Relaxed structures from a DFT study of S substituting for Ni at the Σ5 (310)[001] symmetric tilt grain boundary in CsCl-type NiAl

They can include metastable forms and reference structures, such as a clean host or a free molecule. Learned potentials proposed many of the starting structures, and made any amorphous part.

A periodic cell (Al84Ni83S), relaxed in r2SCAN with the first 24 atoms held:
168
Lattice="8.5913 0 0 0 9.056 0 0 0 26.1439" pbc="T T T"
Ni 0 1.01 0
Ni 2.864 1.01 0
Ni 5.728 1.01 0
Al 1.432 5.395 0
Al 4.296 5.395 0
Al 7.159 5.395 0
Ni 0 7.196 1.179
Ni 2.864 7.196 1.179
Ni 5.728 7.196 1.179
Al 1.432 2.71 1.275
Al 4.296 2.71 1.275
Al 7.159 2.71 1.275
Al 1.432 0.002 1.853
Al 4.296 0.002 1.853
Al 7.159 0.002 1.853
Al 1.432 0.002 24.291
Al 4.296 0.002 24.291
Al 7.159 0.002 24.291
Al 1.432 2.71 24.869
Al 4.296 2.71 24.869
Al 7.159 2.71 24.869
Ni 0 7.196 24.965
Ni 2.864 7.196 24.965
Ni 5.728 7.196 24.965
Ni 0.002 4.569 2.001
Ni 2.864 4.568 2.002
Ni 5.729 4.568 2.004
Al 1.434 6.332 2.909
Al 4.297 6.331 2.908
Al 7.161 6.332 2.908
Ni 0.003 1.76 2.955
Ni 2.864 1.763 2.957
Ni 5.729 1.762 2.956
Ni 0.004 8.162 3.739
Ni 2.867 8.162 3.729
Ni 5.729 8.161 3.729
Al 1.434 3.612 3.84
Al 4.299 3.612 3.839
Al 7.165 3.612 3.838
Al 1.437 0.877 4.719
Al 4.298 0.878 4.715
Al 7.163 0.878 4.714
Ni 0.006 5.421 4.718
Ni 2.868 5.419 4.723
Ni 5.732 5.418 4.721
Ni 5.735 2.678 5.649
Al 1.44 7.241 5.575
Al 4.3 7.242 5.572
Al 7.162 7.241 5.572
Ni 0.006 2.68 5.655
Ni 2.867 2.682 5.653
Al 1.431 4.495 6.529
Al 4.307 4.489 6.525
Al 7.168 4.494 6.524
Ni 0.001 9.033 6.506
Ni 2.877 9.033 6.502
Ni 5.732 9.031 6.491
Al 1.44 1.762 7.446
Al 4.311 1.768 7.443
Al 7.161 1.763 7.441
Ni 0 6.322 7.372
Ni 2.881 6.313 7.377
Ni 5.731 6.317 7.37
Ni 2.865 3.574 8.329
Ni 5.76 3.564 8.345
Al 1.445 8.115 8.271
Al 4.312 8.14 8.292
Al 7.153 8.122 8.29
Ni 8.582 3.562 8.356
Ni 8.571 0.837 9.246
Al 1.441 5.393 9.189
Al 4.312 5.369 9.205
Al 7.161 5.388 9.198
Ni 2.89 0.881 9.275
Ni 5.752 0.871 9.289
Ni 2.908 7.209 10.041
Ni 5.726 7.224 10.049
Al 1.412 2.665 10.149
Al 4.32 2.694 10.122
Ni 8.572 7.233 10.075
Al 7.213 2.641 10.229
Al 1.454 8.948 10.911
Ni 0.018 4.496 11.018
Ni 2.841 4.423 11.062
Ni 5.762 4.424 11.063
Al 4.329 8.983 11.122
Al 7.146 9.026 11.148
Ni 2.939 1.806 11.847
Al 1.467 6.323 11.771
Al 4.314 6.308 11.786
Al 7.143 6.326 11.786
Ni 5.676 1.798 11.893
S 1.234 0.921 12.973
Ni 0.024 7.945 13.008
Ni 5.751 8.116 13.05
Al 4.286 3.641 13.077
Al 7.145 3.664 13.051
Al 1.419 3.767 13.079
Ni 2.888 8.037 13.067
Ni 2.882 1.87 14.284
Ni 5.729 1.876 14.257
Ni 8.528 2.031 14.28
Al 4.307 6.375 14.34
Al 7.146 6.374 14.341
Al 1.441 6.362 14.357
Al 4.327 0.005 14.972
Al 7.143 0.019 14.955
Ni 2.862 4.505 15.086
Ni 5.716 4.518 15.084
Ni 8.581 4.513 15.102
Al 1.429 9.019 15.155
Al 1.431 2.747 16.035
Al 4.303 2.74 16.005
Al 7.121 2.75 16.031
Ni 2.885 7.283 16.062
Ni 5.728 7.292 16.065
Ni 8.571 7.277 16.056
Ni 2.885 0.911 16.842
Ni 8.557 0.913 16.843
Ni 5.724 0.899 16.852
Al 1.43 5.446 16.94
Al 4.296 5.444 16.935
Al 7.15 5.445 16.939
Ni 2.87 3.633 17.821
Ni 5.717 3.636 17.831
Ni 8.583 3.632 17.824
Al 1.428 8.172 17.841
Al 4.297 8.175 17.834
Al 7.156 8.174 17.832
Al 1.429 1.8 18.683
Al 4.294 1.802 18.692
Al 7.154 1.804 18.695
Ni 2.864 6.365 18.759
Ni 5.724 6.365 18.765
Ni 8.588 6.362 18.761
Ni 2.861 0.008 19.628
Ni 5.725 0.006 19.632
Ni 8.588 0.008 19.629
Al 1.43 4.538 19.623
Al 4.291 4.541 19.631
Al 7.157 4.54 19.629
Ni 0 2.71 20.485
Ni 2.86 2.709 20.485
Ni 5.724 2.71 20.486
Al 1.43 7.272 20.564
Al 4.292 7.273 20.566
Al 7.158 7.272 20.565
Al 1.43 0.899 21.418
Al 4.292 0.899 21.418
Al 7.158 0.9 21.419
Ni 0 5.449 21.428
Ni 2.86 5.449 21.429
Ni 5.725 5.449 21.429
Al 1.43 3.63 22.304
Al 4.293 3.63 22.305
Al 7.158 3.63 22.304
Ni 2.862 8.178 22.413
Ni 5.726 8.179 22.411
Ni 8.59 8.179 22.41
Ni 2.862 1.773 23.181
Ni 5.726 1.773 23.18
Ni 8.59 1.773 23.183
Al 1.43 6.344 23.236
Al 4.294 6.344 23.236
Al 7.159 6.344 23.235
Ni -0.001 4.574 24.144
Ni 2.862 4.575 24.145
Ni 5.726 4.575 24.142

A periodic cell (Al84Ni83S), relaxed in r2SCAN with the first 24 atoms held:
168
Lattice="8.5913 0 0 0 9.056 0 0 0 26.1439" pbc="T T T"
Ni 0 1.01 0
Ni 2.864 1.01 0
Ni 5.728 1.01 0
Al 1.432 5.395 0
Al 4.296 5.395 0
Al 7.159 5.395 0
Ni 0 7.196 1.179
Ni 2.864 7.196 1.179
Ni 5.728 7.196 1.179
Al 1.432 2.71 1.275
Al 4.296 2.71 1.275
Al 7.159 2.71 1.275
Al 1.432 0.002 1.853
Al 4.296 0.002 1.853
Al 7.159 0.002 1.853
Al 1.432 0.002 24.291
Al 4.296 0.002 24.291
Al 7.159 0.002 24.291
Al 1.432 2.71 24.869
Al 4.296 2.71 24.869
Al 7.159 2.71 24.869
Ni 0 7.196 24.965
Ni 2.864 7.196 24.965
Ni 5.728 7.196 24.965
Ni 0 4.57 1.994
Ni 2.863 4.571 2
Ni 5.729 4.571 1.998
Al 1.431 6.337 2.905
Al 4.296 6.337 2.903
Al 7.161 6.337 2.904
Ni -0.001 1.766 2.958
Ni 2.863 1.766 2.959
Ni 5.729 1.765 2.958
Ni 0 8.166 3.728
Ni 2.864 8.167 3.731
Ni 5.73 8.167 3.731
Al 1.431 3.62 3.835
Al 4.298 3.619 3.835
Al 7.16 3.62 3.836
Al 1.431 0.884 4.716
Al 4.298 0.885 4.716
Al 7.161 0.883 4.719
Ni -0.001 5.435 4.714
Ni 2.865 5.433 4.707
Ni 5.731 5.434 4.708
Ni 2.865 2.692 5.647
Ni 8.589 2.691 5.65
Al 1.431 7.253 5.573
Al 4.298 7.252 5.57
Al 7.163 7.253 5.575
Ni 5.733 2.691 5.651
Al 1.432 4.518 6.507
Al 4.299 4.516 6.505
Al 7.161 4.516 6.514
Ni 0.003 9.044 6.503
Ni 2.867 9.037 6.494
Ni 5.727 9.04 6.5
Al 1.437 1.777 7.436
Al 4.294 1.777 7.435
Ni 0.005 6.34 7.394
Ni 2.868 6.336 7.368
Ni 5.725 6.337 7.374
Al 7.162 1.773 7.452
Ni 0.008 3.601 8.309
Ni 2.864 3.604 8.301
Ni 5.724 3.598 8.309
Al 1.442 8.146 8.295
Al 4.295 8.144 8.299
Al 7.16 8.144 8.283
Al 1.443 5.404 9.2
Al 4.293 5.406 9.193
Al 7.16 5.406 9.195
Ni 0.043 0.885 9.286
Ni 2.867 0.865 9.271
Ni 5.692 0.883 9.285
Al 1.455 2.713 10.113
Al 4.266 2.707 10.109
Al 7.165 2.709 10.105
Ni 0.027 7.232 10.064
Ni 2.869 7.249 10.064
Ni 5.71 7.236 10.072
Al 7.165 8.975 10.922
Ni 2.861 4.465 11.048
Ni 5.729 4.464 11.024
Ni 0.006 4.479 11.062
Al 1.464 9.016 11.152
Al 4.274 9.021 11.157
Ni 0.066 1.88 11.839
Ni 5.654 1.916 11.845
Al 1.454 6.345 11.802
Al 4.289 6.314 11.79
Al 7.162 6.327 11.786
Ni 2.854 1.82 11.883
S 7.129 0.786 13.072
Al 1.441 3.636 13.073
Al 4.279 3.655 13.073
Al 7.151 3.736 13.073
Ni 5.715 7.913 13.07
Ni 2.907 8.048 13.071
Ni 2.855 1.823 14.265
Ni 0.061 1.882 14.31
Ni 5.661 1.923 14.303
Al 1.455 6.347 14.344
Al 4.29 6.316 14.355
Al 7.164 6.331 14.359
Al 1.465 9.018 14.991
Al 4.276 9.024 14.985
Ni 0.007 4.48 15.084
Ni 2.863 4.468 15.099
Ni 5.73 4.468 15.123
Al 7.165 8.977 15.223
Al 1.456 2.715 16.033
Al 4.267 2.709 16.037
Al 7.166 2.712 16.044
Ni 0.028 7.234 16.081
Ni 5.71 7.237 16.074
Ni 2.871 7.251 16.081
Ni 0.045 0.885 16.86
Ni 2.867 0.866 16.873
Ni 5.692 0.884 16.86
Al 1.444 5.407 16.945
Al 4.294 5.409 16.952
Al 7.16 5.409 16.95
Ni 0.01 3.603 17.837
Ni 2.865 3.607 17.845
Ni 5.725 3.6 17.838
Al 1.442 8.146 17.849
Al 4.296 8.145 17.847
Al 7.16 8.145 17.862
Al 1.438 1.778 18.708
Al 4.295 1.778 18.709
Al 7.163 1.774 18.693
Ni 0.005 6.341 18.751
Ni 2.869 6.337 18.778
Ni 5.726 6.338 18.773
Al 1.433 4.52 19.638
Al 4.299 4.518 19.64
Al 7.162 4.518 19.631
Ni 0.004 9.045 19.642
Ni 2.867 9.039 19.649
Ni 5.728 9.042 19.645
Ni 2.865 2.694 20.497
Ni 5.733 2.692 20.493
Ni 8.59 2.692 20.494
Al 1.431 7.254 20.571
Al 4.298 7.253 20.574
Al 7.163 7.254 20.57
Al 1.431 0.886 21.427
Al 4.298 0.887 21.428
Al 7.161 0.885 21.426
Ni 0 5.436 21.43
Ni 2.864 5.435 21.437
Ni 5.731 5.436 21.436
Al 1.431 3.621 22.309
Al 4.298 3.62 22.309
Al 7.161 3.621 22.308
Ni 0.001 8.168 22.416
Ni 2.864 8.168 22.414
Ni 5.729 8.168 22.414
Ni 2.863 1.767 23.184
Ni 5.729 1.768 23.184
Ni 8.59 1.768 23.185
Al 1.431 6.337 23.239
Al 4.297 6.337 23.241
Al 7.161 6.337 23.239
Ni -0.001 4.571 24.15
Ni 2.863 4.572 24.144
Ni 5.729 4.571 24.146

A periodic cell (Al84Ni83S), relaxed in r2SCAN with the first 24 atoms held:
168
Lattice="8.5913 0 0 0 9.056 0 0 0 26.1439" pbc="T T T"
Ni 0 1.01 0
Ni 2.864 1.01 0
Ni 5.728 1.01 0
Al 1.432 5.395 0
Al 4.296 5.395 0
Al 7.159 5.395 0
Ni 0 7.196 1.179
Ni 2.864 7.196 1.179
Ni 5.728 7.196 1.179
Al 1.432 2.71 1.275
Al 4.296 2.71 1.275
Al 7.159 2.71 1.275
Al 1.432 0.002 1.853
Al 4.296 0.002 1.853
Al 7.159 0.002 1.853
Al 1.432 0.002 24.291
Al 4.296 0.002 24.291
Al 7.159 0.002 24.291
Al 1.432 2.71 24.869
Al 4.296 2.71 24.869
Al 7.159 2.71 24.869
Ni 0 7.196 24.965
Ni 2.864 7.196 24.965
Ni 5.728 7.196 24.965
Ni 2.863 4.576 2.003
Ni 5.725 4.579 2
Ni 8.589 4.577 2
Al 1.431 6.353 2.905
Al 4.293 6.352 2.906
Al 7.157 6.353 2.906
Ni 2.864 1.78 2.96
Ni 5.725 1.78 2.965
Ni 8.587 1.787 2.976
Ni 2.863 8.193 3.726
Ni 5.724 8.191 3.729
Ni 8.588 8.189 3.731
Al 1.43 3.642 3.84
Al 4.294 3.641 3.844
Al 7.153 3.644 3.842
Al 1.431 0.917 4.726
Al 4.292 0.919 4.73
Al 7.152 0.916 4.731
Ni 2.862 5.465 4.708
Ni 5.721 5.474 4.711
Ni 8.589 5.474 4.704
Al 1.43 7.299 5.572
Al 4.285 7.3 5.574
Al 7.157 7.301 5.58
Ni 2.863 2.728 5.668
Ni 5.718 2.732 5.675
Ni 8.589 2.729 5.664
Ni 0.001 0.033 6.513
Ni 2.859 0.038 6.515
Ni 5.715 0.036 6.525
Al 1.429 4.572 6.505
Al 4.29 4.571 6.522
Al 7.152 4.575 6.504
Ni 0.006 6.411 7.383
Ni 2.846 6.401 7.378
Ni 5.714 6.423 7.369
Al 1.435 1.825 7.468
Al 4.284 1.834 7.481
Al 7.151 1.821 7.46
Ni 2.839 3.683 8.323
Ni 5.746 3.683 8.324
Ni 8.589 3.651 8.267
Al 1.435 8.225 8.317
Al 4.265 8.211 8.323
Al 7.161 8.24 8.319
Al 1.413 5.496 9.211
Al 4.277 5.505 9.188
Al 7.162 5.531 9.159
Ni 5.684 0.901 9.344
Ni 2.844 0.923 9.357
Ni 0.028 0.965 9.364
Al 7.13 2.727 10.078
Al 1.426 2.831 10.136
Al 4.278 2.759 10.12
Ni 2.834 7.332 10.124
Ni 0.017 7.441 10.105
Ni 5.714 7.35 10.062
Ni 5.638 4.568 10.988
Ni 2.921 4.551 11.073
Al 7.143 0.123 11.249
Al 4.268 0.048 11.269
Al 1.44 0.05 11.294
S 7.808 4.398 11.658
Al 1.399 6.331 11.783
Al 4.293 6.419 11.809
Al 7.107 6.599 11.771
Ni 0.043 1.911 11.894
Ni 5.664 1.92 11.891
Ni 2.824 1.977 11.88
Al 4.307 3.638 13.134
Ni 0.02 7.959 13.106
Ni 2.878 8.027 13.122
Al 1.53 3.611 13.208
Ni 5.715 8.04 13.163
Al 7.101 3.345 13.493
Ni 0.09 1.709 14.284
Ni 2.902 1.719 14.271
Ni 5.656 1.659 14.281
Al 1.442 6.226 14.341
Al 4.321 6.248 14.368
Al 7.17 6.252 14.377
Al 1.458 8.918 15
Al 4.283 8.909 15.04
Al 7.188 8.949 15.005
Ni 0.025 4.39 15.175
Ni 2.904 4.404 15.173
Ni 5.737 4.409 15.181
Al 1.469 2.613 16.03
Al 4.303 2.61 16.032
Al 7.175 2.576 16.053
Ni 0.021 7.168 16.089
Ni 2.861 7.157 16.08
Ni 5.745 7.182 16.098
Ni 0.036 0.787 16.852
Ni 2.872 0.782 16.864
Ni 5.727 0.783 16.858
Al 1.447 5.346 16.98
Al 4.311 5.36 16.99
Al 7.176 5.35 16.981
Ni 0.016 3.53 17.831
Ni 2.881 3.535 17.843
Ni 5.738 3.533 17.826
Al 7.177 8.086 17.846
Al 1.445 8.077 17.854
Al 4.301 8.076 17.854
Al 1.444 1.716 18.701
Al 4.306 1.715 18.7
Al 7.171 1.713 18.698
Ni 0.011 6.287 18.797
Ni 2.87 6.288 18.798
Ni 5.743 6.295 18.796
Al 1.44 4.464 19.64
Al 4.309 4.468 19.641
Al 7.168 4.464 19.637
Ni 0.01 8.993 19.643
Ni 2.872 8.991 19.646
Ni 5.737 8.993 19.641
Ni 0.007 2.647 20.489
Ni 2.874 2.648 20.488
Ni 5.736 2.646 20.487
Al 1.439 7.219 20.585
Al 4.304 7.218 20.583
Al 7.168 7.22 20.583
Al 1.438 0.854 21.428
Al 4.303 0.854 21.428
Al 7.165 0.853 21.427
Ni 0.005 5.402 21.438
Ni 2.87 5.403 21.439
Ni 5.736 5.405 21.438
Al 1.438 3.593 22.305
Al 4.301 3.593 22.305
Al 7.163 3.593 22.305
Ni 0.003 8.148 22.421
Ni 2.868 8.147 22.419
Ni 5.732 8.148 22.42
Ni 0.002 1.752 23.184
Ni 2.866 1.752 23.184
Ni 5.731 1.751 23.185
Al 1.435 6.321 23.244
Al 4.298 6.321 23.244
Al 7.162 6.321 23.244
Ni 0.002 4.561 24.141
Ni 2.866 4.562 24.143
Ni 5.729 4.561 24.14

A periodic cell (Al84Ni83S), relaxed in r2SCAN with the first 24 atoms held:
168
Lattice="8.5913 0 0 0 9.056 0 0 0 26.1439" pbc="T T T"
Ni 0 1.01 0
Ni 2.864 1.01 0
Ni 5.728 1.01 0
Al 1.432 5.395 0
Al 4.296 5.395 0
Al 7.159 5.395 0
Ni 0 7.196 1.179
Ni 2.864 7.196 1.179
Ni 5.728 7.196 1.179
Al 1.432 2.71 1.275
Al 4.296 2.71 1.275
Al 7.159 2.71 1.275
Al 1.432 0.002 1.853
Al 4.296 0.002 1.853
Al 7.159 0.002 1.853
Al 1.432 0.002 24.291
Al 4.296 0.002 24.291
Al 7.159 0.002 24.291
Al 1.432 2.71 24.869
Al 4.296 2.71 24.869
Al 7.159 2.71 24.869
Ni 0 7.196 24.965
Ni 2.864 7.196 24.965
Ni 5.728 7.196 24.965
Ni 2.865 4.574 2.002
Ni 5.729 4.575 2
Ni 8.589 4.574 2.01
Al 1.43 6.35 2.902
Al 4.298 6.349 2.905
Al 7.158 6.349 2.904
Ni 2.864 1.781 2.964
Ni 5.729 1.778 2.966
Ni 8.588 1.777 2.961
Ni 0.001 8.194 3.727
Ni 2.865 8.188 3.719
Ni 5.726 8.193 3.735
Al 1.431 3.633 3.841
Al 4.298 3.636 3.841
Al 7.158 3.635 3.848
Al 1.43 0.915 4.725
Al 4.289 0.915 4.725
Al 7.167 0.914 4.739
Ni 0.003 5.469 4.719
Ni 2.861 5.46 4.695
Ni 5.726 5.466 4.721
Al 7.16 7.294 5.548
Al 1.438 7.299 5.562
Al 4.285 7.291 5.573
Ni 0.004 2.711 5.671
Ni 2.868 2.72 5.668
Ni 5.721 2.714 5.671
Ni 2.851 0.02 6.505
Ni 5.707 0.042 6.508
Al 1.426 4.555 6.499
Al 4.298 4.566 6.502
Al 7.161 4.554 6.506
Ni 0.04 0.04 6.556
Ni 0.024 6.386 7.351
Ni 2.836 6.392 7.365
Ni 5.719 6.389 7.376
Al 1.466 1.827 7.485
Al 4.283 1.819 7.497
Al 7.151 1.823 7.485
Al 7.164 8.143 8.155
Ni 2.858 3.735 8.273
Ni 5.74 3.678 8.305
Ni 8.586 3.669 8.316
Al 4.246 8.209 8.29
Al 1.443 8.185 8.386
Al 4.262 5.502 9.205
Al 7.185 5.484 9.185
Al 1.409 5.556 9.232
Ni 0.104 0.988 9.343
Ni 5.631 0.898 9.43
Ni 2.866 0.879 9.453
Ni 5.652 7.273 10
Al 1.493 2.868 10.065
Al 4.26 2.866 10.059
Al 7.156 2.823 10.167
Ni 2.913 7.406 10.205
S 7.259 8.745 10.397
Ni 5.766 4.661 11.034
Ni 8.584 4.631 11.067
Ni 2.848 4.66 11.084
Al 4.31 0.123 11.508
Al 1.494 0.159 11.492
Ni 0.192 2.168 11.839
Ni 5.551 2.184 11.848
Al 1.362 6.5 11.78
Al 7.214 6.566 11.769
Ni 2.889 2.116 11.866
Al 4.348 6.448 11.861
Al 7.163 0.61 12.545
Al 7.169 3.623 13.08
Al 1.462 3.721 13.138
Al 4.282 3.741 13.137
Ni 2.874 7.995 13.221
Ni 0.091 7.934 13.34
Ni 5.665 7.946 13.386
Ni 0.05 1.692 14.221
Ni 2.87 1.73 14.228
Ni 5.694 1.693 14.226
Al 1.471 6.225 14.397
Al 4.284 6.228 14.428
Al 7.158 6.236 14.387
Ni 2.87 4.38 15.144
Ni 5.753 4.358 15.111
Ni 8.58 4.373 15.102
Al 7.171 8.94 15.137
Al 1.474 8.956 15.08
Al 4.265 8.957 15.086
Al 1.444 2.617 16.004
Al 4.292 2.615 16.008
Al 7.17 2.594 15.98
Ni 0.026 7.185 16.083
Ni 2.868 7.17 16.139
Ni 5.719 7.191 16.11
Ni 0.025 0.827 16.885
Ni 2.867 0.816 16.899
Ni 5.717 0.827 16.884
Al 1.43 5.336 16.971
Al 4.308 5.333 16.978
Al 7.165 5.344 16.959
Ni 2.867 3.528 17.823
Ni 5.744 3.517 17.809
Ni 8.588 3.523 17.81
Al 1.433 8.09 17.872
Al 4.301 8.093 17.877
Al 7.17 8.093 17.86
Al 1.435 1.73 18.719
Al 4.3 1.729 18.719
Al 7.165 1.723 18.708
Ni 0.003 6.287 18.777
Ni 2.866 6.283 18.796
Ni 5.736 6.291 18.774
Al 1.43 4.463 19.63
Al 4.305 4.463 19.629
Al 7.163 4.465 19.626
Ni 0.001 8.998 19.664
Ni 2.866 8.997 19.667
Ni 5.736 9 19.663
Ni 2.866 2.656 20.501
Ni 5.736 2.651 20.5
Ni 8.59 2.652 20.503
Al 1.432 7.213 20.581
Al 4.302 7.214 20.58
Al 7.163 7.213 20.577
Al 1.433 0.858 21.438
Al 4.299 0.858 21.436
Al 7.161 0.856 21.439
Ni 0 5.397 21.437
Ni 2.866 5.399 21.43
Ni 5.732 5.399 21.432
Al 1.433 3.598 22.309
Al 4.299 3.598 22.308
Al 7.161 3.598 22.31
Ni 0.001 8.146 22.417
Ni 2.866 8.146 22.417
Ni 5.73 8.146 22.419
Ni 0 1.754 23.191
Ni 2.865 1.756 23.188
Ni 5.728 1.754 23.19
Al 1.433 6.321 23.242
Al 4.297 6.32 23.241
Al 7.16 6.32 23.242
Ni 0.002 4.563 24.148
Ni 2.865 4.563 24.142
Ni 5.728 4.563 24.148

A slab (Al84Ni83S), relaxed in r2SCAN with the first 24 atoms held:
168
Lattice="8.5913 0 0 0 9.056 0 0 0 38.56" pbc="T T F"
Al 1.433 8.987 15.665
Al 4.297 8.987 15.665
Al 7.16 8.987 15.665
Al 1.433 2.622 16.239
Al 4.297 2.622 16.239
Al 7.16 2.622 16.239
Ni 0.001 7.125 16.329
Ni 2.865 7.125 16.329
Ni 5.728 7.125 16.329
Ni 0.001 0.925 17.533
Ni 2.865 0.925 17.533
Ni 5.728 0.925 17.533
Al 1.433 5.325 17.505
Al 4.297 5.325 17.505
Al 7.16 5.325 17.505
Ni 0.001 7.131 18.692
Ni 2.865 7.131 18.692
Ni 5.728 7.131 18.692
Al 1.433 2.632 18.786
Al 4.297 2.632 18.786
Al 7.16 2.632 18.786
Al 1.433 8.985 19.389
Al 4.297 8.985 19.389
Al 7.16 8.985 19.389
Al 1.434 8.825 6.5
Al 4.298 8.825 6.5
Al 7.162 8.825 6.5
Ni 0.001 4.574 6.643
Ni 2.865 4.574 6.643
Ni 5.729 4.574 6.643
Al 1.434 2.724 7.248
Al 4.298 2.725 7.248
Al 7.161 2.725 7.248
Ni 0.002 7.135 7.399
Ni 2.866 7.135 7.399
Ni 5.73 7.135 7.399
Ni 0.002 0.877 8.125
Ni 2.866 0.877 8.125
Ni 5.73 0.877 8.125
Al 1.434 5.374 8.338
Al 4.298 5.373 8.338
Al 7.161 5.373 8.338
Ni 0.002 3.506 9.208
Ni 2.866 3.506 9.208
Ni 5.729 3.506 9.209
Al 1.434 8.079 9.167
Al 4.298 8.079 9.167
Al 7.162 8.079 9.167
Al 1.434 1.692 10.019
Al 4.298 1.692 10.019
Al 7.162 1.692 10.019
Ni 0.002 6.283 10.15
Ni 2.865 6.283 10.15
Ni 5.729 6.283 10.15
Al 1.434 4.436 10.986
Al 4.298 4.436 10.986
Al 7.162 4.436 10.986
Ni 0.002 8.957 10.995
Ni 2.866 8.957 10.995
Ni 5.729 8.957 10.995
Ni 0.002 2.598 11.844
Ni 2.866 2.598 11.845
Ni 5.73 2.598 11.845
Al 1.433 7.179 11.937
Al 4.297 7.179 11.936
Al 7.161 7.179 11.936
Al 1.433 0.804 12.777
Al 4.297 0.804 12.777
Al 7.161 0.804 12.777
Ni 0.002 5.354 12.795
Ni 2.865 5.354 12.795
Ni 5.729 5.354 12.795
Al 1.433 3.539 13.663
Al 4.297 3.539 13.664
Al 7.161 3.539 13.663
Ni 0.002 8.096 13.777
Ni 2.866 8.095 13.777
Ni 5.729 8.095 13.777
Ni 0.001 1.692 14.533
Ni 2.865 1.692 14.533
Ni 5.729 1.693 14.531
Al 1.433 6.257 14.605
Al 4.297 6.258 14.604
Al 7.161 6.258 14.605
Ni 0.001 4.485 15.505
Ni 2.865 4.486 15.504
Ni 5.729 4.486 15.504
Ni 0.001 4.508 19.497
Ni 2.865 4.508 19.499
Ni 5.73 4.509 19.498
Al 1.433 6.273 20.427
Al 4.297 6.273 20.427
Al 7.161 6.272 20.427
Ni 0 1.698 20.489
Ni 2.865 1.699 20.491
Ni 5.729 1.698 20.49
Al 1.433 3.564 21.342
Al 4.298 3.565 21.342
Al 7.161 3.565 21.343
Ni 0 8.09 21.28
Ni 2.866 8.092 21.281
Ni 5.73 8.089 21.278
Ni 0.003 5.373 22.23
Ni 2.865 5.372 22.23
Ni 5.729 5.375 22.232
Al 1.432 0.813 22.256
Al 4.3 0.813 22.258
Al 7.16 0.814 22.257
Ni 0.001 2.648 23.141
Ni 2.867 2.646 23.14
Ni 5.731 2.65 23.142
Al 1.435 7.18 23.137
Al 4.296 7.181 23.137
Al 7.163 7.178 23.137
Al 1.434 4.468 24.046
Al 4.296 4.467 24.045
Al 7.164 4.469 24.048
Ni 2.867 8.977 24.068
Ni 5.734 8.971 24.069
Ni 8.589 8.973 24.065
Al 1.43 1.749 24.935
Al 4.304 1.749 24.939
Al 7.161 1.753 24.941
Ni 0.008 6.265 24.975
Ni 2.865 6.259 24.971
Ni 5.727 6.263 24.966
Ni 2.863 3.56 25.838
Ni 5.729 3.572 25.844
Ni 0.009 3.568 25.852
Al 1.438 8.069 25.866
Al 4.297 8.069 25.871
Al 7.162 8.066 25.875
Ni 0 0.863 26.731
Ni 2.861 0.872 26.725
Ni 5.737 0.862 26.738
Al 1.449 5.349 26.821
Al 4.28 5.351 26.814
Al 7.17 5.357 26.805
Al 4.298 2.69 27.648
Al 1.431 2.685 27.659
Al 7.168 2.688 27.656
Ni 0.021 7.148 27.688
Ni 5.721 7.137 27.684
Ni 2.861 7.154 27.702
Al 1.435 9.005 28.505
Al 4.293 8.991 28.503
Al 7.17 8.984 28.521
Ni 0.03 4.479 28.705
Ni 5.722 4.494 28.655
Ni 2.862 4.447 28.797
Ni 0.017 1.746 29.423
Ni 2.857 1.735 29.363
Ni 5.734 1.723 29.361
Al 1.451 6.298 29.617
Al 4.279 6.295 29.608
Al 7.173 6.313 29.575
Ni 0.05 8.149 30.237
Ni 5.705 8.125 30.222
Ni 2.855 8.204 30.268
Al 4.319 3.445 30.436
Al 7.145 3.554 30.371
Al 1.435 3.465 30.485
Al 4.303 0.787 31.232
Al 7.162 0.629 31.271
Al 1.44 0.8 31.282
Ni 5.857 2.427 31.929
Ni 8.303 2.492 32.101
S 1.767 2.693 32.681
